Relaxed structures: P4/nmm SnO(001) on Fm-3m KBr(100)

8 cells of SnO(001) on 5 of KBr(100), with [1-10] along [01-3]; the film is strained by −3.6% and −3.6% in the plane and +3.1% along its normal. The learned potential PET-MAD placed the film on the substrate, for up to three pairs of terminations. DFT then relaxed up to 6 Å on each side of the interface, with the rest of the substrate held and the rest of the film rigid, and the same atoms of each slab alone.

The interface (30 Br, 30 K, 80 O and 80 Sn atoms), relaxed in r2SCAN+rVV10:
220
Lattice="4.6282 9.2563 0 -9.2563 4.6282 0 0 0 56" pbc="T T F"
K -2.313 2.314 6.771
Br -4.628 4.626 6.754
Br 0 4.626 6.754
K -6.941 6.942 6.771
K -2.313 6.942 6.771
K 2.315 6.942 6.771
Br -4.628 9.254 6.754
Br 0 9.254 6.754
Br 4.628 9.254 6.754
K -2.313 11.57 6.771
Br -2.319 2.313 10.035
K -9.245 4.636 10.024
K -4.617 4.636 10.024
K 0.012 4.636 10.024
Br -6.947 6.941 10.035
Br -2.319 6.941 10.035
Br 2.31 6.941 10.035
K -4.617 9.264 10.024
K 0.012 9.264 10.024
Br -2.319 11.569 10.035
Br 0 0 13.305
K -2.314 2.314 13.305
Br -4.628 4.628 13.305
Br 0 4.628 13.305
K -6.942 6.942 13.305
K -2.314 6.942 13.305
K 2.314 6.942 13.305
Br -4.628 9.256 13.305
Br 0 9.256 13.305
K -2.314 11.57 13.305
K 0 0 16.578
Br -2.314 2.314 16.578
K -4.628 4.628 16.578
K 0 4.628 16.578
Br -6.942 6.942 16.578
Br -2.314 6.942 16.578
Br 2.314 6.942 16.578
K -4.628 9.256 16.578
K 0 9.256 16.578
Br -2.314 11.57 16.578
K -2.309 2.307 19.828
Br -4.629 4.628 19.822
K 2.306 6.942 19.835
Br -4.631 9.249 19.819
Br -0.001 4.625 19.851
K -6.951 6.936 19.876
K -2.309 6.939 19.874
Br -0.007 9.258 19.862
K -2.316 11.567 19.857
Br -4.625 13.874 19.864
K -4.625 4.614 23.041
K -4.64 9.255 23.032
Br -2.283 2.333 23.051
K -0.004 4.62 23.117
Br 2.273 6.907 23.07
K -0.003 9.264 23.131
Br -2.321 11.563 23.142
K -4.637 13.862 23.138
Br -6.915 6.912 23.182
Br -2.347 6.959 23.179
Sn -4.104 5.165 26.716
Sn -5.082 8.781 26.709
Sn -2.946 1.69 26.829
Sn 0.551 3.024 26.754
Sn -7.537 4.174 26.759
Sn -0.48 6.314 26.754
Sn 3.043 7.642 26.82
Sn -1.627 9.766 26.762
O -2.335 5.703 27.818
O -4.599 6.974 27.829
O -6.855 8.258 27.819
O -2.268 11.595 27.77
O -1.218 2.397 27.927
O 1.307 6.941 27.905
O -3.587 3.442 27.967
O -5.851 4.704 27.995
O -8.109 5.995 27.962
O -1.065 7.956 27.988
O -3.33 9.235 27.978
O -5.586 10.512 27.953
O 0.036 4.674 28.107
O 2.366 9.292 28.098
O -0.027 10.329 28.113
O -4.501 12.873 28.114
Sn -1.783 4.076 29.15
Sn 1.863 5.262 29.14
Sn -6.333 6.5 29.094
Sn -2.855 7.451 29.096
Sn -3.9 11.037 29.149
Sn -0.533 0.716 29.222
Sn -5.272 2.905 29.156
Sn 0.63 8.607 29.223
Sn -2.851 1.771 31.74
Sn 0.62 2.928 31.74
Sn -7.479 4.085 31.74
Sn -4.008 5.242 31.74
Sn -0.537 6.399 31.74
Sn 2.934 7.556 31.74
Sn -5.165 8.713 31.74
Sn -1.694 9.87 31.74
O -1.116 2.35 32.936
O -3.43 3.506 32.937
O -5.744 4.664 32.936
O 0.041 4.663 32.937
O -8.059 5.82 32.937
O -2.273 5.821 32.936
O -4.587 6.977 32.937
O 1.198 6.978 32.936
O -6.901 8.135 32.936
O -1.116 8.134 32.937
O -3.43 9.292 32.936
O 2.355 9.291 32.937
O -5.744 10.448 32.937
O 0.041 10.449 32.936
O -2.273 11.605 32.937
O -4.587 12.763 32.936
Sn -0.537 0.613 34.134
Sn -5.165 2.927 34.134
Sn -1.694 4.084 34.134
Sn 1.778 5.241 34.134
Sn -6.322 6.398 34.134
Sn -2.851 7.556 34.134
Sn 0.62 8.713 34.134
Sn -4.008 11.027 34.134
Sn -2.851 1.771 36.661
Sn 0.62 2.928 36.661
Sn -7.479 4.085 36.661
Sn -4.008 5.242 36.661
Sn -0.537 6.399 36.661
Sn 2.934 7.556 36.661
Sn -5.165 8.713 36.661
Sn -1.694 9.87 36.661
O -1.116 2.35 37.857
O -3.43 3.506 37.858
O -5.744 4.664 37.857
O 0.041 4.663 37.858
O -8.059 5.82 37.858
O -2.273 5.821 37.857
O -4.587 6.977 37.858
O 1.198 6.978 37.857
O -6.901 8.135 37.857
O -1.116 8.134 37.858
O -3.43 9.292 37.857
O 2.355 9.291 37.858
O -5.744 10.448 37.858
O 0.041 10.449 37.857
O -2.273 11.605 37.858
O -4.587 12.763 37.857
Sn -0.537 0.613 39.055
Sn -5.165 2.927 39.055
Sn -1.694 4.084 39.055
Sn 1.778 5.241 39.055
Sn -6.322 6.398 39.055
Sn -2.851 7.556 39.055
Sn 0.62 8.713 39.055
Sn -4.008 11.027 39.055
Sn -2.851 1.771 41.581
Sn 0.62 2.928 41.581
Sn -7.479 4.085 41.581
Sn -4.008 5.242 41.581
Sn -0.537 6.399 41.581
Sn 2.934 7.556 41.581
Sn -5.165 8.713 41.581
Sn -1.694 9.87 41.581
O -1.116 2.35 42.778
O -3.43 3.506 42.778
O -5.744 4.664 42.778
O 0.041 4.663 42.778
O -8.059 5.82 42.778
O -2.273 5.821 42.778
O -4.587 6.977 42.778
O 1.198 6.978 42.778
O -6.901 8.135 42.778
O -1.116 8.134 42.778
O -3.43 9.292 42.778
O 2.355 9.291 42.778
O -5.744 10.448 42.778
O 0.041 10.449 42.778
O -2.273 11.605 42.778
O -4.587 12.763 42.778
Sn -0.537 0.613 43.976
Sn -5.165 2.927 43.976
Sn -1.694 4.084 43.976
Sn 1.778 5.241 43.976
Sn -6.322 6.398 43.976
Sn -2.851 7.556 43.976
Sn 0.62 8.713 43.976
Sn -4.008 11.027 43.976
Sn -2.855 1.777 46.65
Sn 0.616 2.934 46.65
Sn -7.483 4.091 46.65
Sn -4.012 5.248 46.65
Sn -0.541 6.405 46.65
Sn 2.931 7.562 46.65
Sn -5.169 8.719 46.65
Sn -1.698 9.876 46.65
O -1.121 2.356 47.843
O -3.435 3.513 47.847
O -5.749 4.67 47.843
O 0.036 4.67 47.847
O -8.063 5.827 47.847
O -2.278 5.827 47.843
O -4.592 6.984 47.847
O 1.193 6.984 47.843
O -6.906 8.141 47.843
O -1.121 8.141 47.847
O -3.435 9.299 47.843
O 2.35 9.298 47.847
O -5.749 10.455 47.847
O 0.036 10.456 47.843
O -2.278 11.612 47.847
O -4.592 12.77 47.843
Sn -0.541 0.619 49.056
Sn -5.169 2.933 49.056
Sn -1.698 4.09 49.056
Sn 1.773 5.247 49.056
Sn -6.326 6.404 49.056
Sn -2.855 7.561 49.056
Sn 0.616 8.719 49.056
Sn -4.012 11.033 49.056

The strained slab of P4/nmm SnO(001) alone (80 O and 80 Sn atoms), relaxed in r2SCAN+rVV10:
160
Lattice="4.6282 9.2563 0 -9.2563 4.6282 0 0 0 35.84" pbc="T T F"
Sn -2.851 1.767 6.747
Sn 0.621 2.927 6.747
Sn -7.479 4.083 6.747
Sn -4.008 5.238 6.747
Sn -0.536 6.395 6.746
Sn 2.937 7.555 6.747
Sn -5.163 8.711 6.746
Sn -1.693 9.865 6.747
O -1.115 2.347 7.948
O -3.431 3.502 7.95
O -8.057 5.82 7.949
O -2.273 5.815 7.948
O -4.586 6.974 7.949
O 1.201 6.975 7.947
O -6.899 8.134 7.949
O -1.115 8.129 7.949
O 2.357 9.289 7.95
O -5.741 10.448 7.948
O 0.041 10.444 7.949
O -2.272 11.602 7.946
O -4.585 12.762 7.95
O -5.744 4.661 7.951
O 0.043 4.661 7.952
O -3.428 9.288 7.95
Sn -0.536 0.612 9.148
Sn -5.166 2.923 9.148
Sn -1.694 4.081 9.148
Sn 1.78 5.24 9.147
Sn -6.322 6.398 9.148
Sn -2.85 7.551 9.148
Sn 0.621 8.709 9.148
Sn -4.006 11.025 9.147
Sn -2.848 1.764 11.848
Sn 0.623 2.921 11.848
Sn -7.476 4.078 11.848
Sn -4.005 5.235 11.848
Sn -0.534 6.393 11.848
Sn 2.938 7.55 11.848
Sn -5.162 8.707 11.848
Sn -1.691 9.864 11.848
O -1.113 2.344 13.044
O -3.427 3.5 13.045
O -5.741 4.658 13.044
O 0.044 4.657 13.045
O -8.055 5.814 13.045
O -2.27 5.815 13.044
O -4.584 6.971 13.045
O 1.201 6.972 13.044
O -6.898 8.129 13.044
O -1.113 8.128 13.045
O -3.427 9.286 13.044
O 2.358 9.285 13.045
O -5.741 10.442 13.045
O 0.044 10.443 13.044
O -2.27 11.599 13.045
O -4.584 12.757 13.044
Sn -0.533 0.607 14.242
Sn -5.161 2.921 14.242
Sn -1.69 4.078 14.242
Sn 1.781 5.235 14.242
Sn -6.318 6.392 14.242
Sn -2.847 7.549 14.242
Sn 0.624 8.706 14.242
Sn -4.004 11.02 14.242
Sn -2.848 1.764 16.769
Sn 0.623 2.921 16.769
Sn -7.476 4.078 16.769
Sn -4.005 5.235 16.769
Sn -0.534 6.393 16.769
Sn 2.938 7.55 16.769
Sn -5.162 8.707 16.769
Sn -1.691 9.864 16.769
O -1.113 2.344 17.965
O -3.427 3.5 17.966
O -5.741 4.658 17.965
O 0.044 4.657 17.966
O -8.055 5.814 17.966
O -2.27 5.815 17.965
O -4.584 6.971 17.966
O 1.201 6.972 17.965
O -6.898 8.129 17.965
O -1.113 8.128 17.966
O -3.427 9.286 17.965
O 2.358 9.285 17.966
O -5.741 10.442 17.966
O 0.044 10.443 17.965
O -2.27 11.599 17.966
O -4.584 12.757 17.965
Sn -0.533 0.607 19.163
Sn -5.161 2.921 19.163
Sn -1.69 4.078 19.163
Sn 1.781 5.235 19.163
Sn -6.318 6.392 19.163
Sn -2.847 7.549 19.163
Sn 0.624 8.706 19.163
Sn -4.004 11.02 19.163
Sn -2.848 1.764 21.69
Sn 0.623 2.921 21.69
Sn -7.476 4.078 21.69
Sn -4.005 5.235 21.69
Sn -0.534 6.393 21.69
Sn 2.938 7.55 21.69
Sn -5.162 8.707 21.69
Sn -1.691 9.864 21.69
O -1.113 2.344 22.886
O -3.427 3.5 22.887
O -5.741 4.658 22.886
O 0.044 4.657 22.887
O -8.055 5.814 22.887
O -2.27 5.815 22.886
O -4.584 6.971 22.887
O 1.201 6.972 22.886
O -6.898 8.129 22.886
O -1.113 8.128 22.887
O -3.427 9.286 22.886
O 2.358 9.285 22.887
O -5.741 10.442 22.887
O 0.044 10.443 22.886
O -2.27 11.599 22.887
O -4.584 12.757 22.886
Sn -0.533 0.607 24.084
Sn -5.161 2.921 24.084
Sn -1.69 4.078 24.084
Sn 1.781 5.235 24.084
Sn -6.318 6.392 24.084
Sn -2.847 7.549 24.084
Sn 0.624 8.706 24.084
Sn -4.004 11.02 24.084
Sn -2.851 1.771 26.759
Sn 0.62 2.928 26.759
Sn -7.479 4.085 26.759
Sn -4.008 5.242 26.759
Sn -0.537 6.399 26.759
Sn 2.934 7.556 26.759
Sn -5.165 8.713 26.759
Sn -1.694 9.87 26.759
O -1.117 2.35 27.951
O -3.432 3.507 27.955
O -5.746 4.664 27.951
O 0.04 4.664 27.955
O -8.06 5.821 27.955
O -2.275 5.821 27.951
O -4.589 6.978 27.955
O 1.197 6.978 27.951
O -6.903 8.135 27.951
O -1.117 8.135 27.955
O -3.432 9.292 27.951
O 2.354 9.292 27.955
O -5.746 10.449 27.955
O 0.04 10.449 27.951
O -2.275 11.606 27.955
O -4.589 12.763 27.951
Sn -0.538 0.613 29.164
Sn -5.166 2.927 29.164
Sn -1.695 4.084 29.164
Sn 1.776 5.241 29.164
Sn -6.323 6.398 29.164
Sn -2.852 7.555 29.164
Sn 0.619 8.712 29.164
Sn -4.009 11.026 29.164
